Relaxed structures: Pnma SrY2O4(001) on Cmc21 BaMgF4(010)

2 cells of SrY2O4(001) on 3 of BaMgF4(010), with [010] along [10-1]; the film is strained by +4.0% and +0.0% in the plane and −1.6% along its normal. The learned potential PET-MAD placed the film on the substrate, for up to three pairs of terminations. DFT then relaxed up to 6 Å on each side of the interface, with the rest of the substrate held and the rest of the film rigid, and the same atoms of each slab alone.

The interface (18 Ba, 72 F, 18 Mg, 64 O, 16 Sr and 32 Y atoms), relaxed in r2SCAN+rVV10:
220
Lattice="4.1085 5.7646 0 -8.217 5.7646 0 0 0 57.6" pbc="T T F"
F -2.054 4.315 7.199
F 2.054 4.315 7.199
F -2.054 10.079 7.199
F -6.163 7.196 7.574
F -2.054 7.196 7.574
F 2.054 7.196 7.574
Ba -4.111 2.891 8.063
Ba -0.003 2.891 8.063
Ba -4.111 8.656 8.063
Mg -6.162 5.606 8.64
Mg -2.054 5.606 8.64
Mg 2.055 5.606 8.64
F -4.109 5.572 8.81
F 0 5.572 8.81
F -4.109 11.337 8.81
F -2.055 3.886 9.72
F 2.054 3.886 9.72
F -2.055 9.651 9.72
F -6.163 6.726 10.272
F -2.054 6.726 10.272
F 2.054 6.726 10.272
F 0.001 2.664 11.101
F -4.108 8.429 11.101
F 0.001 8.429 11.101
Mg -2.053 2.69 11.243
Mg -6.161 8.455 11.243
Mg -2.053 8.455 11.243
Ba -4.109 5.752 12.071
Ba 0 5.752 12.071
Ba -4.109 11.516 12.071
F -2.054 4.199 12.43
F 2.054 4.199 12.43
F -2.054 9.963 12.43
F -2.054 1.515 12.798
F -6.163 7.279 12.798
F -2.054 7.279 12.798
F -4.108 4.397 14.32
F 0 4.397 14.32
F -4.109 10.162 14.32
F 0 1.317 14.688
F -4.108 7.081 14.688
F 0 7.081 14.688
Ba -2.054 2.869 15.047
Ba -6.163 8.634 15.047
Ba -2.054 8.634 15.047
Mg -4.109 5.569 15.873
Mg 0 5.569 15.873
Mg -4.109 11.334 15.873
F -6.163 5.54 15.997
F -2.054 5.54 15.997
F 2.054 5.54 15.997
F -4.109 3.819 16.803
F 0 3.819 16.803
F -4.109 9.584 16.803
F 0 0.937 17.438
F -4.108 6.702 17.438
F 0 6.702 17.438
F -2.054 2.657 18.244
F -6.163 8.422 18.244
F -2.054 8.422 18.244
Mg 0 2.687 18.368
Mg -4.108 8.452 18.368
Mg 0 8.452 18.368
Ba -6.163 5.752 19.194
Ba -2.054 5.752 19.194
Ba 2.054 5.752 19.194
F -4.108 4.199 19.552
F 0 4.199 19.552
F -4.108 9.963 19.552
F 0 1.515 19.921
F -4.108 7.279 19.921
F 0 7.279 19.921
F -6.163 4.397 21.442
F -2.054 4.397 21.442
F 2.054 4.397 21.442
F -6.163 7.081 21.811
F -2.054 7.081 21.811
F 2.054 7.081 21.811
Ba -0.009 2.856 22.198
Ba -4.095 8.617 22.238
Ba 0 8.629 22.159
Mg 2.01 5.566 22.948
Mg -6.127 5.576 22.955
F -4.089 5.573 23.022
Mg -2.058 5.582 23.032
F -4.078 11.312 23.004
F -0.033 5.577 23.151
F -2.125 3.791 23.904
F -1.995 9.705 24.042
F 2.093 3.994 24.122
F 2.18 6.73 24.435
F -6.12 6.64 24.603
F -2.178 6.551 24.806
F 0.129 2.715 25.147
F -4.183 8.473 25.127
Mg -1.818 2.599 25.498
F 0.279 8.14 25.457
Ba -4.149 11.128 25.698
Ba -4.281 4.846 25.833
Mg -6.158 8.241 25.762
Ba 0.112 5.663 26.235
Mg -2.647 7.788 26.278
F -1.891 4.224 26.469
F -1.499 1.348 26.935
F 2.19 4.025 26.995
F -2.546 9.606 27.032
F -6.981 7.031 27.169
F -4.341 7.146 27.164
O -1.599 7.035 27.808
O -4.004 4.331 28.234
O -0.39 4.067 28.826
Sr -5.832 5.736 29.004
Sr -3.826 8.593 29.083
Y -0.466 1.869 29.174
Y -2.239 5.25 29.23
O 1.556 6.92 29.312
Y -0.217 8.189 29.271
Y 1.619 4.736 29.39
O -4.273 11.038 29.489
O -6.268 8.214 29.646
O -3.854 6.481 30.403
O -1.845 9.31 30.419
O -2.837 3.63 30.817
O -0.885 6.423 30.795
O -0.303 1.795 31.4
O 1.733 4.681 31.531
Y -4.439 4.697 31.939
Y -6.256 8.118 31.868
Y -4.202 11.033 31.856
Y -2.392 7.564 31.963
Sr 1.285 7.167 32.137
Sr -0.781 4.267 32.246
O -6.234 5.926 32.577
O -4.167 8.834 32.58
O -2.971 5.8 33.144
O -0.863 8.675 33.108
O 1.206 2.884 33.884
O 3.26 5.766 33.884
O -2.086 3.038 34.365
O -0.032 5.92 34.365
Sr -4.861 7.142 34.674
Sr -2.807 10.025 34.674
Y -0.328 1.806 35.083
Y 1.726 4.689 35.083
Y -2.133 5.23 35.109
Y -0.078 8.112 35.109
O -4.42 4.685 35.477
O -2.366 7.567 35.477
O -6.898 6.399 36.193
O -4.843 9.281 36.193
O 0.263 3.564 36.617
O 2.317 6.447 36.617
O -2.217 5.28 37.334
O -0.162 8.162 37.334
Y -4.504 4.734 37.702
Y -2.45 7.616 37.702
Y -6.308 8.156 37.729
Y -4.254 11.039 37.729
Sr -1.774 2.822 38.136
Sr 0.281 5.705 38.136
O -4.551 6.926 38.45
O -2.496 9.808 38.45
O 0.37 1.319 38.924
O 2.424 4.201 38.924
O -3.737 4.2 39.736
O -1.683 7.083 39.736
O -0.443 4.043 40.212
O 1.611 6.926 40.212
Sr -5.881 5.707 40.525
Sr -3.827 8.59 40.525
Y -2.2 5.274 40.932
Y -0.146 8.156 40.932
Y -0.396 1.849 40.959
Y 1.658 4.731 40.959
O -6.326 8.162 41.327
O -4.272 11.044 41.327
O -3.846 6.448 42.045
O -1.792 9.33 42.045
O -2.789 3.518 42.467
O -0.734 6.401 42.467
O -0.312 1.801 43.185
O 1.743 4.683 43.185
Y -4.437 4.689 43.579
Y -2.383 7.571 43.579
Y -6.242 8.112 43.553
Y -4.188 10.994 43.553
Sr -0.754 4.259 43.988
Sr 1.301 7.141 43.988
O -6.194 5.92 44.299
O -4.14 8.802 44.299
O -2.9 5.764 44.776
O -0.846 8.646 44.776
O 1.206 2.884 45.586
O 3.26 5.766 45.586
O -2.131 3.059 46.039
O -0.077 5.941 46.039
Sr -4.929 7.191 46.453
Sr -2.875 10.073 46.453
Y -0.335 1.809 46.748
Y 1.719 4.691 46.748
Y -2.13 5.225 46.816
Y -0.076 8.107 46.816
O -4.418 4.674 47.18
O -2.364 7.556 47.18
O -6.955 6.447 47.828
O -4.901 9.329 47.828
O 0.118 3.651 48.201
O 2.172 6.533 48.201
O -2.261 5.316 49.206
O -0.207 8.199 49.206
Y -4.68 4.845 49.295
Y -2.626 7.728 49.295
Y -6.424 8.231 49.509
Y -4.37 11.113 49.509
Sr -1.765 2.809 49.648
Sr 0.289 5.691 49.648
O -4.604 6.963 49.745
O -2.55 9.845 49.745
O 0.04 1.541 50.414
O 2.095 4.424 50.414

The strained slab of Pnma SrY2O4(001) alone (64 O, 16 Sr and 32 Y atoms), relaxed in r2SCAN+rVV10:
112
Lattice="4.1085 5.7646 0 -8.217 5.7646 0 0 0 35.84" pbc="T T F"
O -4.038 4.406 6.855
O -1.984 7.288 6.855
O -0.479 4.072 7.507
O 1.575 6.954 7.508
Sr -5.84 5.672 7.625
Sr -3.785 8.554 7.625
Y -2.295 5.336 7.773
Y -0.241 8.219 7.772
Y -0.548 1.949 7.937
Y 1.506 4.831 7.937
O -6.353 8.191 8.034
O -4.298 11.074 8.033
O -3.957 6.514 9.051
O -1.903 9.396 9.05
O -2.839 3.564 9.441
O -0.785 6.446 9.441
O -0.306 1.793 10.054
O 1.748 4.675 10.054
Y -6.235 8.112 10.423
Y -4.181 10.995 10.423
Y -4.432 4.688 10.524
Y -2.378 7.57 10.524
Sr -0.798 4.292 10.815
Sr 1.255 7.175 10.813
O -6.234 5.943 11.168
O -4.18 8.826 11.169
O -2.938 5.797 11.71
O -0.883 8.679 11.709
O 1.222 2.875 12.457
O 3.276 5.757 12.457
O -2.071 3.029 12.938
O -0.016 5.911 12.938
Sr -4.846 7.133 13.247
Sr -2.792 10.016 13.247
Y -0.313 1.797 13.656
Y 1.742 4.68 13.656
Y -2.117 5.221 13.681
Y -0.063 8.103 13.681
O -4.404 4.676 14.05
O -2.35 7.558 14.05
O -6.882 6.39 14.766
O -4.828 9.272 14.766
O 0.278 3.555 15.189
O 2.333 6.438 15.189
O -2.201 5.271 15.906
O -0.147 8.153 15.906
Y -4.489 4.725 16.274
Y -2.434 7.607 16.274
Y -6.293 8.148 16.301
Y -4.238 11.03 16.301
Sr -1.758 2.813 16.709
Sr 0.296 5.696 16.709
O -4.535 6.917 17.023
O -2.481 9.8 17.023
O 0.385 1.31 17.496
O 2.439 4.192 17.496
O -3.722 4.191 18.309
O -1.668 7.074 18.309
O -0.427 4.035 18.785
O 1.627 6.917 18.785
Sr -5.866 5.699 19.098
Sr -3.812 8.581 19.098
Y -0.381 1.84 19.532
Y 1.673 4.723 19.532
Y -2.184 5.265 19.505
Y -0.13 8.147 19.505
O -6.311 8.153 19.9
O -4.256 11.035 19.9
O -3.831 6.439 20.618
O -1.777 9.321 20.618
O -2.773 3.509 21.04
O -0.719 6.392 21.04
O -0.296 1.792 21.758
O 1.758 4.674 21.758
Y -6.227 8.103 22.125
Y -4.173 10.985 22.125
Y -4.421 4.68 22.151
Y -2.367 7.562 22.151
Sr -0.738 4.25 22.561
Sr 1.316 7.133 22.561
O -6.179 5.911 22.872
O -4.125 8.793 22.872
O -2.884 5.755 23.349
O -0.83 8.637 23.349
O 1.222 2.875 24.159
O 3.276 5.757 24.159
O -2.116 3.05 24.611
O -0.062 5.933 24.611
Sr -4.914 7.182 25.025
Sr -2.86 10.064 25.025
Y -0.32 1.8 25.321
Y 1.734 4.682 25.321
Y -2.114 5.216 25.389
Y -0.06 8.099 25.389
O -4.402 4.665 25.753
O -2.348 7.548 25.753
O -6.94 6.438 26.401
O -4.886 9.321 26.401
O 0.134 3.642 26.774
O 2.188 6.525 26.774
O -2.245 5.308 27.779
O -0.191 8.19 27.779
Y -4.665 4.837 27.868
Y -2.611 7.719 27.868
Y -6.409 8.222 28.082
Y -4.355 11.104 28.082
Sr -1.75 2.8 28.22
Sr 0.304 5.682 28.22
O -4.589 6.954 28.317
O -2.534 9.836 28.317
O 0.056 1.532 28.987
O 2.11 4.415 28.987
